Relaxed structures from a DFT study of the ligand transfer Cl* + HCOOH → HCOO* + HCl, which hands HCOO to a top Cu atom (originally bonded to 4 Cl) on CuCl2(001)

They can include metastable forms and reference structures, such as a clean host or a free molecule. Learned potentials proposed many of the starting structures, and made any amorphous part.

A slab (CCl60Cu30H2O2, net moment 30 μB), relaxed in r2SCAN+rVV10 with the first 30 atoms held:
95
Lattice="13.0369 0 0 -2.5868 12.7777 0 0 0 25" pbc="T T F"
Cl 9.778 0.508 6
Cl 6.129 1.36 6
Cl 2.48 2.212 6.001
Cl 11.868 3.064 6.001
Cl 8.219 3.916 6
Cl 4.57 4.767 6.001
Cl 0.921 5.619 6.001
Cl 10.309 6.471 6
Cl 6.66 7.323 6.001
Cl 3.011 8.175 6
Cl -0.638 9.027 6
Cl 8.75 9.879 6.001
Cl 5.101 10.73 6
Cl 1.452 11.582 6
Cl -2.197 12.434 6.001
Cu 4.473 0.582 7.36
Cu 0.824 1.434 7.36
Cu 10.212 2.286 7.36
Cu 6.563 3.138 7.36
Cu 2.914 3.989 7.36
Cu -0.735 4.841 7.36
Cu 8.653 5.693 7.36
Cu 5.004 6.545 7.36
Cu 1.355 7.397 7.36
Cu 10.743 8.249 7.36
Cu 7.094 9.1 7.36
Cu 3.445 9.952 7.36
Cu -0.204 10.804 7.36
Cu 9.184 11.656 7.36
Cu 5.535 12.508 7.36
Cl 12.205 0.656 8.719
Cl 8.556 1.508 8.719
Cl 4.907 2.36 8.718
Cl 1.258 3.211 8.719
Cl 10.646 4.063 8.719
Cl 6.997 4.915 8.718
Cl 3.348 5.767 8.719
Cl -0.301 6.618 8.719
Cl 9.087 7.47 8.718
Cl 5.438 8.322 8.719
Cl 1.789 9.174 8.718
Cl -1.86 10.026 8.718
Cl 7.528 10.878 8.719
Cl 3.879 11.73 8.718
Cl 0.23 12.582 8.718
Cl 4.853 0.264 11.737
Cl 6.944 2.827 11.747
Cl 9.04 5.38 11.745
Cl 1.743 7.076 11.744
Cl 11.131 7.93 11.743
Cl 7.484 8.783 11.749
Cl 3.829 9.64 11.742
Cl 0.178 10.487 11.74
Cl 5.92 12.195 11.747
Cl 1.209 1.121 11.752
Cl 10.598 1.972 11.75
Cl 3.306 3.671 11.753
Cl -0.346 4.524 11.752
Cl 5.396 6.224 11.751
Cl 9.57 11.341 11.751
Cu 12.593 0.339 13.111
Cu 8.948 1.187 13.113
Cu 5.292 2.032 13.098
Cu 1.644 2.9 13.109
Cu 11.036 3.745 13.111
Cu 7.391 4.601 13.105
Cu 3.711 5.473 13.088
Cu 0.079 6.31 13.101
Cu 9.474 7.157 13.104
Cu 5.815 8.018 13.098
Cu 2.177 8.856 13.105
Cu -1.474 9.707 13.104
Cu 7.914 10.56 13.111
Cu 4.271 11.41 13.108
Cu 0.62 12.256 13.104
Cl 4.153 7.244 14.444
Cl 7.284 0.415 14.465
Cl 3.643 1.259 14.466
Cl -0.012 2.119 14.47
Cl 9.375 2.971 14.469
Cl 5.742 3.797 14.478
Cl 2.09 4.667 14.478
Cl 11.466 5.525 14.465
Cl 7.821 6.37 14.469
Cl 0.516 8.083 14.46
Cl 9.909 8.931 14.463
Cl 6.255 9.787 14.464
Cl 2.6 10.645 14.453
Cl -1.039 11.487 14.462
Cl 8.346 12.343 14.468
H 4.497 4.422 16.871
H 6.393 5.342 16.985
O 4.354 5.303 17.242
C 5.531 5.954 17.306
O 5.615 7.084 17.677

A slab (CCl60Cu30H2O2, net moment 30 μB), relaxed in r2SCAN+rVV10 with the first 30 atoms held:
95
Lattice="13.0369 0 0 -2.5868 12.7777 0 0 0 25" pbc="T T F"
Cl 9.778 0.508 6
Cl 6.129 1.36 6
Cl 2.48 2.212 6.001
Cl 11.868 3.064 6.001
Cl 8.219 3.916 6
Cl 4.57 4.767 6.001
Cl 0.921 5.619 6.001
Cl 10.309 6.471 6
Cl 6.66 7.323 6.001
Cl 3.011 8.175 6
Cl -0.638 9.027 6
Cl 8.75 9.879 6.001
Cl 5.101 10.73 6
Cl 1.452 11.582 6
Cl -2.197 12.434 6.001
Cu 4.473 0.582 7.36
Cu 0.824 1.434 7.36
Cu 10.212 2.286 7.36
Cu 6.563 3.138 7.36
Cu 2.914 3.989 7.36
Cu -0.735 4.841 7.36
Cu 8.653 5.693 7.36
Cu 5.004 6.545 7.36
Cu 1.355 7.397 7.36
Cu 10.743 8.249 7.36
Cu 7.094 9.1 7.36
Cu 3.445 9.952 7.36
Cu -0.204 10.804 7.36
Cu 9.184 11.656 7.36
Cu 5.535 12.508 7.36
Cl 12.205 0.656 8.719
Cl 8.556 1.507 8.718
Cl 4.907 2.359 8.719
Cl 1.258 3.211 8.719
Cl 10.646 4.063 8.719
Cl 6.997 4.915 8.718
Cl 3.348 5.767 8.719
Cl -0.301 6.619 8.718
Cl 9.087 7.47 8.719
Cl 5.438 8.322 8.719
Cl 1.789 9.175 8.718
Cl -1.859 10.026 8.719
Cl 7.528 10.878 8.719
Cl 3.879 11.73 8.718
Cl 0.231 12.581 8.719
Cl 1.207 1.117 11.746
Cl 10.596 1.969 11.747
Cl 6.947 2.82 11.75
Cl 3.296 3.669 11.74
Cl -0.352 4.526 11.747
Cl 9.04 5.374 11.743
Cl 5.385 6.228 11.74
Cl 1.734 7.084 11.744
Cl 11.13 7.933 11.748
Cl 7.471 8.789 11.749
Cl 3.821 9.642 11.745
Cl 9.568 11.343 11.744
Cl 5.917 12.193 11.746
Cl 4.857 0.266 11.753
Cl 0.179 10.491 11.755
Cu 12.589 0.34 13.104
Cu 8.934 1.196 13.102
Cu 5.287 2.05 13.108
Cu 1.64 2.896 13.102
Cu 11.025 3.751 13.102
Cu 7.382 4.602 13.103
Cu 3.728 5.446 13.095
Cu 0.079 6.307 13.103
Cu 9.471 7.153 13.104
Cu 5.838 7.985 13.121
Cu 2.173 8.858 13.108
Cu -1.478 9.707 13.113
Cu 7.92 10.562 13.106
Cu 4.249 11.425 13.095
Cu 0.613 12.268 13.112
Cl 7.806 6.384 14.45
Cl 4.149 7.228 14.448
Cl 7.284 0.413 14.468
Cl 3.633 1.269 14.47
Cl -0.014 2.115 14.463
Cl 9.372 2.97 14.464
Cl 5.722 3.829 14.463
Cl 2.076 4.671 14.462
Cl 11.462 5.525 14.463
Cl 0.517 8.079 14.468
Cl 9.896 8.936 14.465
Cl 6.253 9.787 14.467
Cl 2.613 10.634 14.472
Cl -1.043 11.489 14.469
Cl 8.348 12.337 14.466
H 5.332 9.433 16.854
O 6.313 7.362 17.215
O 4.713 8.94 17.419
C 5.251 7.732 17.634
H 4.571 7.129 18.251

A slab (CCl60Cu30H2O2, net moment 30 μB), relaxed in r2SCAN+rVV10 with the first 30 atoms held:
95
Lattice="13.0369 0 0 -2.5868 12.7777 0 0 0 25" pbc="T T F"
Cl 9.778 0.508 6
Cl 6.129 1.36 6
Cl 2.48 2.212 6.001
Cl 11.868 3.064 6
Cl 8.219 3.916 6
Cl 4.57 4.767 6.001
Cl 0.921 5.619 6
Cl 10.309 6.471 6
Cl 6.66 7.323 6.001
Cl 3.011 8.175 6
Cl -0.638 9.027 6
Cl 8.75 9.879 6
Cl 5.101 10.73 6
Cl 1.452 11.582 6
Cl -2.197 12.434 6.001
Cu 4.473 0.582 7.36
Cu 0.824 1.434 7.36
Cu 10.212 2.286 7.36
Cu 6.563 3.138 7.36
Cu 2.914 3.989 7.36
Cu -0.735 4.841 7.36
Cu 8.653 5.693 7.36
Cu 5.004 6.545 7.36
Cu 1.355 7.397 7.36
Cu 10.743 8.249 7.36
Cu 7.094 9.1 7.36
Cu 3.445 9.952 7.36
Cu -0.204 10.804 7.36
Cu 9.184 11.656 7.36
Cu 5.535 12.508 7.36
Cl 12.204 0.656 8.718
Cl 8.555 1.508 8.717
Cl 4.906 2.36 8.718
Cl 1.257 3.212 8.718
Cl 10.645 4.064 8.718
Cl 6.996 4.915 8.718
Cl 3.348 5.767 8.719
Cl -0.301 6.619 8.718
Cl 9.087 7.471 8.718
Cl 5.437 8.323 8.718
Cl 1.789 9.175 8.718
Cl -1.86 10.027 8.718
Cl 7.527 10.878 8.718
Cl 3.878 11.73 8.717
Cl 0.23 12.582 8.718
Cl 4.857 0.262 11.749
Cl 1.216 1.115 11.75
Cl 10.604 1.967 11.748
Cl 6.951 2.815 11.747
Cl 3.302 3.672 11.749
Cl 9.046 5.372 11.746
Cl 11.136 7.928 11.75
Cl 7.488 8.778 11.747
Cl 9.578 11.337 11.749
Cl 5.922 12.191 11.744
Cl -0.343 4.523 11.754
Cl 5.392 6.232 11.759
Cl 1.752 7.074 11.756
Cl 3.834 9.629 11.754
Cl 0.188 10.48 11.754
Cu 12.594 0.339 13.107
Cu 8.95 1.185 13.109
Cu 5.298 2.034 13.108
Cu 1.65 2.889 13.111
Cu 11.036 3.743 13.109
Cu 7.394 4.587 13.106
Cu 3.734 5.449 13.106
Cu 0.085 6.305 13.108
Cu 9.476 7.153 13.104
Cu 5.846 8.003 13.123
Cu 2.151 8.877 13.091
Cu -1.479 9.709 13.11
Cu 7.914 10.564 13.101
Cu 4.284 11.4 13.118
Cu 0.618 12.262 13.111
Cl 7.29 0.41 14.467
Cl 3.64 1.263 14.469
Cl -0.007 2.115 14.47
Cl 9.379 2.966 14.468
Cl 5.739 3.809 14.47
Cl 2.09 4.667 14.473
Cl 11.469 5.521 14.468
Cl 7.82 6.366 14.46
Cl 4.181 7.216 14.492
Cl 0.52 8.08 14.47
Cl 9.903 8.926 14.467
Cl 6.258 9.794 14.453
Cl 2.612 10.633 14.467
Cl -1.039 11.485 14.469
Cl 8.35 12.341 14.463
H 5.265 6.247 16.427
O 6.702 7.904 17.187
O 5.654 5.909 17.254
C 6.485 6.85 17.717
H 6.944 6.511 18.656

A slab (CCl60Cu30H2O2, net moment 30 μB), relaxed in r2SCAN+rVV10 with the first 30 atoms held:
95
Lattice="13.0369 0 0 -2.5868 12.7777 0 0 0 25" pbc="T T F"
Cl 9.778 0.508 6
Cl 6.129 1.36 6
Cl 2.48 2.212 6.001
Cl 11.868 3.064 6.001
Cl 8.219 3.916 6
Cl 4.57 4.767 6.001
Cl 0.921 5.619 6.001
Cl 10.309 6.471 6
Cl 6.66 7.323 6.001
Cl 3.011 8.175 6
Cl -0.638 9.027 6
Cl 8.75 9.879 6.001
Cl 5.101 10.73 6
Cl 1.452 11.582 6
Cl -2.197 12.434 6.001
Cu 4.473 0.582 7.36
Cu 0.824 1.434 7.36
Cu 10.212 2.286 7.36
Cu 6.563 3.138 7.36
Cu 2.914 3.989 7.36
Cu -0.735 4.841 7.36
Cu 8.653 5.693 7.36
Cu 5.004 6.545 7.36
Cu 1.355 7.397 7.36
Cu 10.743 8.249 7.36
Cu 7.094 9.1 7.36
Cu 3.445 9.952 7.36
Cu -0.204 10.804 7.36
Cu 9.184 11.656 7.36
Cu 5.535 12.508 7.36
Cl 12.205 0.656 8.719
Cl 8.556 1.508 8.719
Cl 4.907 2.359 8.719
Cl 1.259 3.211 8.719
Cl 10.647 4.063 8.719
Cl 6.998 4.915 8.718
Cl 3.349 5.766 8.719
Cl -0.301 6.619 8.719
Cl 9.087 7.47 8.718
Cl 5.438 8.322 8.719
Cl 1.789 9.174 8.718
Cl -1.86 10.026 8.718
Cl 7.528 10.878 8.719
Cl 3.879 11.73 8.718
Cl 0.231 12.582 8.719
Cl 4.858 0.273 11.747
Cl 9.05 5.379 11.739
Cl 5.4 6.227 11.746
Cl 1.742 7.084 11.743
Cl 11.138 7.937 11.742
Cl 7.488 8.786 11.748
Cl 3.831 9.647 11.741
Cl 0.184 10.495 11.746
Cl 1.212 1.123 11.756
Cl 10.601 1.975 11.754
Cl 6.949 2.828 11.751
Cl 3.305 3.674 11.753
Cl -0.342 4.527 11.752
Cl 9.573 11.345 11.754
Cl 5.924 12.199 11.751
Cu 12.594 0.343 13.114
Cu 8.951 1.191 13.115
Cu 5.297 2.044 13.108
Cu 1.645 2.903 13.111
Cu 11.037 3.752 13.111
Cu 7.392 4.608 13.097
Cu 3.717 5.475 13.085
Cu 0.084 6.312 13.103
Cu 9.479 7.162 13.095
Cu 5.824 8.016 13.101
Cu 2.186 8.858 13.11
Cu -1.469 9.714 13.106
Cu 7.916 10.563 13.113
Cu 4.281 11.408 13.117
Cu 0.625 12.264 13.111
Cl 4.149 7.251 14.434
Cl 7.291 0.417 14.472
Cl 3.648 1.266 14.475
Cl -0.007 2.122 14.474
Cl 9.379 2.975 14.472
Cl 5.741 3.819 14.479
Cl 2.091 4.675 14.475
Cl 11.47 5.529 14.467
Cl 7.827 6.379 14.454
Cl 0.522 8.085 14.462
Cl 9.913 8.934 14.461
Cl 6.26 9.787 14.465
Cl 2.612 10.641 14.464
Cl -1.032 11.49 14.469
Cl 8.35 12.345 14.471
H 6.543 5.287 17.134
C 5.77 6.071 17.234
O 6 7.241 17.245
H 4.542 4.62 17.27
O 4.518 5.584 17.339

A slab (CCl60Cu30H2O2, net moment 30 μB), relaxed in r2SCAN+rVV10 with the first 30 atoms held:
95
Lattice="13.0369 0 0 -2.5868 12.7777 0 0 0 25" pbc="T T F"
Cl 9.778 0.508 6
Cl 6.129 1.36 6
Cl 2.48 2.212 6.001
Cl 11.868 3.064 6
Cl 8.219 3.916 6
Cl 4.57 4.767 6.001
Cl 0.921 5.619 6
Cl 10.309 6.471 6
Cl 6.66 7.323 6.001
Cl 3.011 8.175 6
Cl -0.638 9.027 6
Cl 8.75 9.879 6
Cl 5.101 10.73 6
Cl 1.452 11.582 6
Cl -2.197 12.434 6.001
Cu 4.473 0.582 7.36
Cu 0.824 1.434 7.36
Cu 10.212 2.286 7.36
Cu 6.563 3.138 7.36
Cu 2.914 3.989 7.36
Cu -0.735 4.841 7.36
Cu 8.653 5.693 7.36
Cu 5.004 6.545 7.36
Cu 1.355 7.397 7.36
Cu 10.743 8.249 7.36
Cu 7.094 9.1 7.36
Cu 3.445 9.952 7.36
Cu -0.204 10.804 7.36
Cu 9.184 11.656 7.36
Cu 5.535 12.508 7.36
Cl 12.205 0.656 8.719
Cl 8.556 1.507 8.719
Cl 4.908 2.359 8.719
Cl 1.258 3.211 8.719
Cl 10.646 4.063 8.719
Cl 6.997 4.914 8.718
Cl 3.348 5.767 8.719
Cl -0.301 6.619 8.718
Cl 9.087 7.47 8.719
Cl 5.438 8.322 8.719
Cl 1.789 9.174 8.718
Cl -1.86 10.026 8.719
Cl 7.528 10.878 8.719
Cl 3.879 11.73 8.718
Cl 0.231 12.581 8.719
Cl 1.21 1.115 11.745
Cl 10.598 1.966 11.749
Cl 3.299 3.667 11.739
Cl -0.351 4.524 11.747
Cl 9.044 5.372 11.742
Cl 5.387 6.23 11.741
Cl 1.735 7.083 11.742
Cl 11.13 7.933 11.748
Cl 3.826 9.642 11.747
Cl 9.569 11.342 11.745
Cl 4.862 0.265 11.755
Cl 6.951 2.819 11.75
Cl 7.473 8.79 11.752
Cl 0.182 10.49 11.752
Cl 5.92 12.19 11.751
Cu 12.592 0.339 13.105
Cu 8.935 1.195 13.104
Cu 5.291 2.05 13.11
Cu 1.642 2.894 13.102
Cu 11.027 3.749 13.103
Cu 7.385 4.601 13.105
Cu 3.731 5.443 13.096
Cu 0.081 6.304 13.103
Cu 9.474 7.15 13.104
Cu 5.84 7.985 13.122
Cu 2.177 8.855 13.108
Cu -1.473 9.708 13.111
Cu 7.926 10.557 13.113
Cu 4.247 11.427 13.095
Cu 0.615 12.266 13.111
Cl 7.81 6.385 14.449
Cl 4.149 7.229 14.445
Cl 7.285 0.413 14.47
Cl 3.636 1.267 14.469
Cl -0.011 2.115 14.464
Cl 9.375 2.969 14.466
Cl 5.721 3.831 14.463
Cl 2.076 4.671 14.461
Cl 11.464 5.524 14.464
Cl 0.518 8.078 14.467
Cl 9.901 8.934 14.464
Cl 6.256 9.781 14.477
Cl 2.614 10.631 14.472
Cl -1.041 11.487 14.469
Cl 8.355 12.333 14.469
H 5.434 9.227 16.771
O 6.192 7.076 17.206
O 4.852 8.872 17.465
C 5.265 7.626 17.731
H 4.623 7.181 18.504

A slab (CCl59Cu30HO2, net moment 30 μB), relaxed in r2SCAN+rVV10 with the first 30 atoms held:
93
Lattice="13.0369 0 0 -2.5868 12.7777 0 0 0 25" pbc="T T F"
Cl 9.778 0.508 6
Cl 6.129 1.36 6
Cl 2.48 2.212 6.001
Cl 11.868 3.064 6.001
Cl 8.219 3.916 6
Cl 4.57 4.767 6.001
Cl 0.921 5.619 6.001
Cl 10.309 6.471 6
Cl 6.66 7.323 6.001
Cl 3.011 8.175 6
Cl -0.638 9.027 6
Cl 8.75 9.879 6.001
Cl 5.101 10.73 6
Cl 1.452 11.582 6
Cl -2.197 12.434 6.001
Cu 4.473 0.582 7.36
Cu 0.824 1.434 7.36
Cu 10.212 2.286 7.36
Cu 6.563 3.138 7.36
Cu 2.914 3.989 7.36
Cu -0.735 4.841 7.36
Cu 8.653 5.693 7.36
Cu 5.004 6.545 7.36
Cu 1.355 7.397 7.36
Cu 10.743 8.249 7.36
Cu 7.094 9.1 7.36
Cu 3.445 9.952 7.36
Cu -0.204 10.804 7.36
Cu 9.184 11.656 7.36
Cu 5.535 12.508 7.36
Cl 12.202 0.656 8.717
Cl 8.552 1.512 8.713
Cl 4.904 2.36 8.715
Cl 1.255 3.213 8.716
Cl 10.644 4.066 8.716
Cl 6.996 4.917 8.718
Cl 3.351 5.766 8.721
Cl -0.301 6.621 8.718
Cl 9.086 7.472 8.721
Cl 5.444 8.319 8.725
Cl 1.792 9.174 8.72
Cl -1.86 10.026 8.719
Cl 7.529 10.874 8.723
Cl 3.878 11.73 8.717
Cl 0.229 12.581 8.717
Cl 4.829 0.251 11.722
Cl 1.215 1.087 11.696
Cl 10.604 1.994 11.708
Cl 6.927 2.824 11.695
Cl 3.305 3.666 11.705
Cl -0.333 4.544 11.716
Cl 9.043 5.382 11.74
Cl 1.766 7.097 11.744
Cl 5.887 12.267 11.676
Cl 11.115 7.933 11.767
Cl 3.877 9.64 11.806
Cl 0.166 10.468 11.767
Cl 9.518 11.311 11.757
Cl 5.427 6.235 11.861
Cl 7.414 8.769 12.062
Cu 1.648 2.87 13.048
Cu 7.737 10.759 13.05
Cu 12.607 0.337 13.069
Cu 8.92 1.246 13.05
Cu 5.287 2.023 13.08
Cu 11.066 3.749 13.083
Cu 7.421 4.531 13.102
Cu 3.703 5.413 13.103
Cu 0.115 6.309 13.094
Cu 2.221 8.857 13.133
Cu -1.487 9.692 13.141
Cu 4.267 11.457 13.1
Cu 0.591 12.26 13.093
Cu 9.506 7.115 13.153
Cu 5.992 7.706 13.51
O 6.166 10.628 14.224
Cl 7.213 0.536 14.396
Cl 3.616 1.261 14.441
Cl 0.003 2.117 14.42
Cl 9.412 2.968 14.446
Cl 5.727 3.791 14.449
Cl 2.046 4.618 14.439
Cl 11.514 5.507 14.46
Cl 0.541 8.081 14.467
Cl 9.937 8.879 14.532
Cl 2.657 10.638 14.505
Cl -1.054 11.487 14.473
Cl 8.375 12.439 14.457
Cl 7.956 6.186 14.561
Cl 4.045 7.117 14.55
O 6.368 8.627 15.181
C 6.194 9.858 15.233
H 6.044 10.308 16.224
